Relaxed structures from a DFT study of the reaction RuCp2 → C10H9Ru* + H* (dissociative adsorption) on bare Pt(111)

They can include metastable forms and reference structures, such as a clean host or a free molecule. Learned potentials proposed many of the starting structures, and made any amorphous part.

A slab (C10H10Pt64Ru), relaxed in r2SCAN+rVV10 with the first 32 atoms held:
85
Lattice="11.1024 0 0 -5.5512 9.615 0 0 0 27.5" pbc="T T F"
Pt 0 1.603 6
Pt 2.776 1.603 6
Pt 5.551 1.603 6
Pt 8.327 1.603 6
Pt -1.388 4.006 6
Pt 1.388 4.006 6
Pt 4.163 4.006 6
Pt 6.939 4.006 6
Pt -2.776 6.41 6
Pt 0 6.41 6
Pt 2.776 6.41 6
Pt 5.551 6.41 6
Pt -4.163 8.814 6
Pt -1.388 8.814 6
Pt 1.388 8.814 6
Pt 4.163 8.814 6
Pt 1.388 0.801 8.266
Pt 4.163 0.801 8.266
Pt 6.939 0.801 8.266
Pt 9.715 0.801 8.266
Pt 0 3.205 8.266
Pt 2.776 3.205 8.266
Pt 5.551 3.205 8.266
Pt 8.327 3.205 8.266
Pt -1.388 5.609 8.266
Pt 1.388 5.609 8.266
Pt 4.163 5.609 8.266
Pt 6.939 5.609 8.266
Pt -2.776 8.012 8.266
Pt 0 8.012 8.266
Pt 2.776 8.012 8.266
Pt 5.551 8.012 8.266
Pt 2.777 0.002 10.512
Pt 8.327 0 10.511
Pt -1.388 2.403 10.511
Pt 1.39 2.408 10.509
Pt 4.161 2.408 10.508
Pt 6.941 2.406 10.513
Pt -2.777 4.809 10.51
Pt 0.001 4.809 10.51
Pt 2.776 4.812 10.509
Pt 5.552 4.808 10.513
Pt -1.384 7.213 10.509
Pt 1.391 7.21 10.509
Pt 4.161 7.21 10.508
Pt 6.936 7.214 10.509
Pt -5.551 9.613 10.509
Pt 0.002 9.613 10.508
Pt 0.015 1.598 12.784
Pt 2.776 1.604 12.797
Pt 5.539 1.597 12.777
Pt 8.333 1.585 12.793
Pt -1.372 4.018 12.784
Pt 1.396 4.009 12.796
Pt 4.156 4.009 12.796
Pt 6.929 4.022 12.796
Pt -2.773 6.428 12.783
Pt 0.005 6.418 12.797
Pt 2.777 6.412 12.798
Pt 5.548 6.421 12.796
Pt -4.159 8.817 12.798
Pt -1.388 8.816 12.798
Pt 1.386 8.807 12.795
Pt 4.171 8.807 12.795
H 8.479 0.832 15.627
C 8.345 1.904 15.593
H 6.109 2.139 15.556
C 7.087 2.597 15.594
C 7.358 4.007 15.58
C -2.32 4.183 15.641
H 6.622 4.798 15.605
H -0.652 2.68 15.681
C 9.391 2.886 15.658
H -1.801 5.13 15.667
Ru 8.136 3.105 17.425
H 8.549 0.856 19.241
C 8.331 1.912 19.238
H 6.093 1.967 19.179
C 7.03 2.501 19.203
C 7.188 3.92 19.21
C 8.587 4.21 19.246
H 6.391 4.647 19.186
H -0.737 2.848 19.292
C 9.293 2.968 19.265
H -2.072 5.193 19.256

A slab (C10H10Pt64Ru), relaxed in r2SCAN+rVV10 with the first 32 atoms held:
85
Lattice="11.1024 0 0 -5.5512 9.615 0 0 0 27.5" pbc="T T F"
Pt 0 1.603 6
Pt 2.776 1.603 6
Pt 5.551 1.603 6
Pt 8.327 1.603 6
Pt -1.388 4.006 6
Pt 1.388 4.006 6
Pt 4.163 4.006 6
Pt 6.939 4.006 6
Pt -2.776 6.41 6
Pt 0 6.41 6
Pt 2.776 6.41 6
Pt 5.551 6.41 6
Pt -4.163 8.814 6
Pt -1.388 8.814 6
Pt 1.388 8.814 6
Pt 4.163 8.814 6
Pt 1.388 0.801 8.266
Pt 4.163 0.801 8.266
Pt 6.939 0.801 8.266
Pt 9.715 0.801 8.266
Pt 0 3.205 8.266
Pt 2.776 3.205 8.266
Pt 5.551 3.205 8.266
Pt 8.327 3.205 8.266
Pt -1.388 5.609 8.266
Pt 1.388 5.609 8.266
Pt 4.163 5.609 8.266
Pt 6.939 5.609 8.266
Pt -2.776 8.012 8.266
Pt 0 8.012 8.266
Pt 2.776 8.012 8.266
Pt 5.551 8.012 8.266
Pt 0 0.002 10.508
Pt 2.778 -0.001 10.508
Pt 5.551 0.003 10.509
Pt 8.325 -0.001 10.508
Pt 1.391 2.404 10.51
Pt 4.167 2.402 10.508
Pt 6.936 2.402 10.508
Pt 9.711 2.404 10.51
Pt 0 4.808 10.511
Pt 2.775 4.803 10.508
Pt 5.551 4.811 10.519
Pt 8.327 4.803 10.509
Pt -1.387 7.214 10.507
Pt 1.386 7.214 10.507
Pt 4.167 7.208 10.515
Pt 6.934 7.209 10.516
Pt 0 1.614 12.789
Pt 2.779 1.607 12.797
Pt 5.551 1.6 12.797
Pt 8.323 1.607 12.796
Pt -1.385 4.004 12.798
Pt 1.384 4.004 12.798
Pt 4.155 3.992 12.793
Pt 6.946 3.993 12.793
Pt -2.759 6.402 12.777
Pt -0.001 6.408 12.797
Pt 2.757 6.402 12.776
Pt 5.549 6.392 12.82
Pt -4.151 8.829 12.782
Pt -1.381 8.814 12.796
Pt 1.381 8.814 12.796
Pt 4.151 8.828 12.78
H 5.461 5.494 15.436
C 5.521 6.574 15.447
H 3.362 7.201 15.544
H -3.367 6.96 15.555
C 6.728 7.349 15.593
C 4.405 7.477 15.585
C -4.746 8.726 15.715
C 4.925 8.805 15.715
H 9.893 0.094 15.804
H -4.067 9.56 15.812
Ru 5.569 7.59 17.414
H 5.441 5.135 18.989
C 5.49 6.208 19.1
H 3.334 6.811 19.123
H -3.409 6.606 19.164
C 6.684 6.987 19.188
C 4.374 7.095 19.167
C -4.797 8.359 19.311
C 4.878 8.426 19.298
H -4.124 9.198 19.394
H 4.285 9.325 19.37

A slab (C10H10Pt64Ru), relaxed in r2SCAN+rVV10 with the first 32 atoms held:
85
Lattice="11.1024 0 0 -5.5512 9.615 0 0 0 27.5" pbc="T T F"
Pt 0 1.603 6
Pt 2.776 1.603 6
Pt 5.551 1.603 6
Pt 8.327 1.603 6
Pt -1.388 4.006 6
Pt 1.388 4.006 6
Pt 4.163 4.006 6
Pt 6.939 4.006 6
Pt -2.776 6.41 6
Pt 0 6.41 6
Pt 2.776 6.41 6
Pt 5.551 6.41 6
Pt -4.163 8.814 6
Pt -1.388 8.814 6
Pt 1.388 8.814 6
Pt 4.163 8.814 6
Pt 1.388 0.801 8.266
Pt 4.163 0.801 8.266
Pt 6.939 0.801 8.266
Pt 9.715 0.801 8.266
Pt 0 3.205 8.266
Pt 2.776 3.205 8.266
Pt 5.551 3.205 8.266
Pt 8.327 3.205 8.266
Pt -1.388 5.609 8.266
Pt 1.388 5.609 8.266
Pt 4.163 5.609 8.266
Pt 6.939 5.609 8.266
Pt -2.776 8.012 8.266
Pt 0 8.012 8.266
Pt 2.776 8.012 8.266
Pt 5.551 8.012 8.266
Pt -0.002 0.003 10.509
Pt 5.557 0.007 10.507
Pt 8.329 0.002 10.502
Pt -1.388 2.408 10.506
Pt 1.388 2.407 10.51
Pt 4.163 2.406 10.501
Pt 6.933 2.426 10.524
Pt -0.002 4.816 10.506
Pt 2.776 4.812 10.506
Pt 8.313 4.804 10.526
Pt -1.391 7.214 10.5
Pt 1.395 7.218 10.503
Pt 6.923 7.204 10.546
Pt -2.773 9.612 10.504
Pt 5.557 4.82 10.553
Pt 4.186 7.2 10.551
Pt -0.001 1.613 12.795
Pt 2.775 1.609 12.794
Pt 5.551 1.605 12.791
Pt 8.33 1.612 12.78
Pt -1.375 4.015 12.786
Pt 1.386 4.014 12.795
Pt 4.145 3.991 12.771
Pt -2.738 6.429 12.778
Pt 0.007 6.421 12.794
Pt 2.759 6.423 12.785
Pt -4.149 8.842 12.782
Pt -1.379 8.826 12.796
Pt 1.389 8.827 12.795
Pt 4.156 8.835 12.792
Pt 6.94 4.018 12.901
Pt 5.554 6.421 12.97
H 6.781 4.276 14.57
C 5.62 6.325 14.926
H 7.152 2 15.255
H 3.837 5.07 15.449
H -3.628 7.473 15.427
H -1.83 3.642 15.457
C 4.694 5.636 15.785
C 6.62 6.908 15.771
C 7.378 2.629 16.106
C 8.511 3.506 16.214
Ru 6.663 4.749 16.34
C 5.037 5.921 17.138
C 6.235 6.706 17.13
C 6.603 2.746 17.284
H 5.687 2.218 17.496
C 8.443 4.152 17.474
H -1.955 4.873 17.857
H 4.49 5.599 18.011
H 6.757 7.083 17.997
C 7.258 3.691 18.135
H 6.912 4.01 19.107

A slab (C10H10Pt64Ru), relaxed in r2SCAN+rVV10 with the first 32 atoms held:
85
Lattice="11.1024 0 0 -5.5512 9.615 0 0 0 27.5" pbc="T T F"
Pt 0 1.602 6
Pt 2.776 1.602 6
Pt 5.551 1.602 6
Pt 8.327 1.602 6
Pt -1.388 4.006 6
Pt 1.388 4.006 6
Pt 4.163 4.006 6
Pt 6.939 4.006 6
Pt -2.776 6.41 6
Pt 0 6.41 6
Pt 2.776 6.41 6
Pt 5.551 6.41 6
Pt -4.163 8.814 6
Pt -1.388 8.814 6
Pt 1.388 8.814 6
Pt 4.163 8.814 6
Pt 1.388 0.801 8.266
Pt 4.163 0.801 8.266
Pt 6.939 0.801 8.266
Pt 9.715 0.801 8.266
Pt 0 3.205 8.266
Pt 2.776 3.205 8.266
Pt 5.551 3.205 8.266
Pt 8.327 3.205 8.266
Pt -1.388 5.609 8.266
Pt 1.388 5.609 8.266
Pt 4.163 5.609 8.266
Pt 6.939 5.609 8.266
Pt -2.776 8.012 8.266
Pt 0 8.012 8.266
Pt 2.776 8.012 8.266
Pt 5.551 8.012 8.266
Pt -1.387 2.402 10.51
Pt 1.387 2.406 10.509
Pt 4.162 2.403 10.509
Pt 6.94 2.405 10.51
Pt 0.001 4.808 10.507
Pt 2.772 4.809 10.507
Pt 5.551 4.808 10.511
Pt 8.325 4.808 10.511
Pt -4.164 7.212 10.512
Pt -1.386 7.209 10.509
Pt 1.387 7.207 10.507
Pt 4.16 7.209 10.508
Pt -5.551 9.614 10.512
Pt -2.776 9.614 10.512
Pt -0.001 9.613 10.508
Pt 2.776 9.613 10.509
Pt 0.007 1.599 12.795
Pt 2.767 1.599 12.795
Pt 5.539 1.592 12.783
Pt 8.337 1.589 12.79
Pt -1.379 4.011 12.782
Pt 1.387 4.005 12.796
Pt 4.151 4.01 12.783
Pt 6.935 4.024 12.797
Pt -2.774 6.419 12.795
Pt -0.001 6.409 12.796
Pt 2.773 6.408 12.796
Pt 5.546 6.419 12.795
Pt -4.164 8.814 12.799
Pt -1.394 8.807 12.795
Pt 1.387 8.8 12.785
Pt 4.168 8.805 12.795
C 7.826 1.608 15.625
C 5.806 2.752 15.643
H 4.748 2.971 15.644
C 8.113 3.014 15.625
H 9.097 3.461 15.602
C 6.864 3.722 15.59
H 6.742 4.795 15.617
H 5.87 0.506 15.678
H 8.553 0.809 15.659
C 6.399 1.447 15.651
Ru 7.015 2.537 17.439
C 5.833 2.798 19.249
H 4.775 3.012 19.247
C 8.129 3.065 19.236
H -1.993 3.515 19.228
C 6.884 3.765 19.235
H 6.759 4.836 19.219
H 5.9 0.559 19.269
H 8.577 0.87 19.253
C 6.428 1.499 19.26
C 7.847 1.664 19.254

A slab (C10H10Pt64Ru), relaxed in r2SCAN+rVV10 with the first 32 atoms held:
85
Lattice="11.1024 0 0 -5.5512 9.615 0 0 0 27.5" pbc="T T F"
Pt 0 1.603 6
Pt 2.776 1.603 6
Pt 5.551 1.603 6
Pt 8.327 1.603 6
Pt -1.388 4.006 6
Pt 1.388 4.006 6
Pt 4.163 4.006 6
Pt 6.939 4.006 6
Pt -2.776 6.41 6
Pt 0 6.41 6
Pt 2.776 6.41 6
Pt 5.551 6.41 6
Pt -4.163 8.814 6
Pt -1.388 8.814 6
Pt 1.388 8.814 6
Pt 4.163 8.814 6
Pt 1.388 0.801 8.266
Pt 4.163 0.801 8.266
Pt 6.939 0.801 8.266
Pt 9.715 0.801 8.266
Pt 0 3.205 8.266
Pt 2.776 3.205 8.266
Pt 5.551 3.205 8.266
Pt 8.327 3.205 8.266
Pt -1.388 5.609 8.266
Pt 1.388 5.609 8.266
Pt 4.163 5.609 8.266
Pt 6.939 5.609 8.266
Pt -2.776 8.012 8.266
Pt 0 8.012 8.266
Pt 2.776 8.012 8.266
Pt 5.551 8.012 8.266
Pt 1.387 2.397 10.503
Pt 4.178 2.397 10.491
Pt 6.955 2.427 10.507
Pt 9.712 2.403 10.498
Pt -0.008 4.803 10.502
Pt 2.781 4.795 10.513
Pt -1.414 7.179 10.541
Pt 1.398 7.202 10.496
Pt -5.535 9.601 10.525
Pt -2.78 9.591 10.509
Pt 0.011 9.603 10.481
Pt 2.784 9.606 10.49
Pt 5.562 4.833 10.577
Pt 8.305 4.824 10.616
Pt 4.197 7.186 10.559
Pt 6.931 7.198 10.568
Pt 5.57 1.538 12.773
Pt -0.007 1.602 12.797
Pt 2.782 1.583 12.774
Pt 8.346 1.557 12.798
Pt 4.074 3.931 12.758
Pt -1.343 3.954 12.805
Pt 1.367 3.984 12.805
Pt 0.056 6.385 12.797
Pt 2.753 6.394 12.808
Pt -1.31 8.837 12.751
Pt 1.411 8.783 12.806
Pt 4.127 8.83 12.772
Pt -4.146 8.875 12.844
Pt 6.941 3.878 12.891
Pt -2.671 6.394 12.944
Pt 5.553 6.394 13.007
H 6.727 3.679 14.553
C -2.809 7.487 14.936
C -3.998 8.368 14.869
Ru 5.188 4.487 14.975
C -3.228 6.125 14.979
C 6.387 6.095 14.974
C 5.944 7.462 14.985
H -1.834 7.845 15.244
H 4.969 7.801 15.312
H 2.817 2.636 15.351
H -2.645 5.309 15.386
H -3.99 9.301 15.427
C 3.527 3.219 15.921
H 5.251 1.823 16.147
H 2.517 5.207 16.058
C 4.817 2.795 16.332
C 3.37 4.586 16.292
C 5.446 3.882 17.035
C 4.54 4.989 17
H 4.713 5.965 17.427
H 6.413 3.853 17.511

A slab (C10H10Pt64Ru), relaxed in r2SCAN+rVV10 with the first 32 atoms held:
85
Lattice="11.1024 0 0 -5.5512 9.615 0 0 0 27.5" pbc="T T F"
Pt 0 1.602 6
Pt 2.776 1.602 6
Pt 5.551 1.602 6
Pt 8.327 1.602 6
Pt -1.388 4.006 6
Pt 1.388 4.006 6
Pt 4.163 4.006 6
Pt 6.939 4.006 6
Pt -2.776 6.41 6
Pt 0 6.41 6
Pt 2.776 6.41 6
Pt 5.551 6.41 6
Pt -4.163 8.814 6
Pt -1.388 8.814 6
Pt 1.388 8.814 6
Pt 4.163 8.814 6
Pt 1.388 0.801 8.266
Pt 4.163 0.801 8.266
Pt 6.939 0.801 8.266
Pt 9.715 0.801 8.266
Pt 0 3.205 8.266
Pt 2.776 3.205 8.266
Pt 5.551 3.205 8.266
Pt 8.327 3.205 8.266
Pt -1.388 5.609 8.266
Pt 1.388 5.609 8.266
Pt 4.163 5.609 8.266
Pt 6.939 5.609 8.266
Pt -2.776 8.012 8.266
Pt 0 8.012 8.266
Pt 2.776 8.012 8.266
Pt 5.551 8.012 8.266
Pt 2.772 0.002 10.495
Pt 5.556 0.005 10.49
Pt 8.324 0.003 10.495
Pt -1.388 2.408 10.503
Pt 1.389 2.405 10.504
Pt 4.167 2.415 10.512
Pt 6.941 2.437 10.543
Pt 0.006 4.81 10.492
Pt 2.785 4.817 10.518
Pt -1.413 7.188 10.54
Pt 1.391 7.211 10.509
Pt 4.171 7.207 10.514
Pt 5.55 9.61 10.5
Pt 5.561 4.807 10.556
Pt 8.317 4.821 10.563
Pt -4.148 7.194 10.554
Pt -1.384 8.819 12.748
Pt 0.008 1.599 12.793
Pt 2.776 1.595 12.79
Pt 5.551 1.589 12.787
Pt 8.336 1.578 12.78
Pt -1.342 4.005 12.765
Pt 1.377 3.99 12.788
Pt 4.146 3.959 12.822
Pt 0.005 6.41 12.784
Pt 2.73 6.442 12.832
Pt 5.564 6.47 12.82
Pt -4.163 8.826 12.783
Pt 1.382 8.82 12.792
Pt 4.161 8.847 12.79
Pt 6.975 3.989 12.925
Pt -2.769 6.403 13.027
H 4.118 5.608 13.644
C 7.181 4.219 14.85
H -0.605 7.616 15.049
H -3.017 8.845 15.109
H 9.173 3.266 15.266
H 5.316 5.302 15.471
C 8.301 3.781 15.644
C 6.256 4.855 15.75
C -1.334 7.542 15.844
C -2.617 8.196 15.877
Ru -2.945 5.971 16.018
C 8.022 4.06 17.008
C -1.177 6.815 17.044
C 6.755 4.724 17.074
C -3.247 7.872 17.098
H -0.322 6.214 17.312
H -4.222 8.204 17.417
H 8.66 3.82 17.846
C -2.365 7.004 17.82
H 6.266 5.075 17.971
H -2.562 6.568 18.788
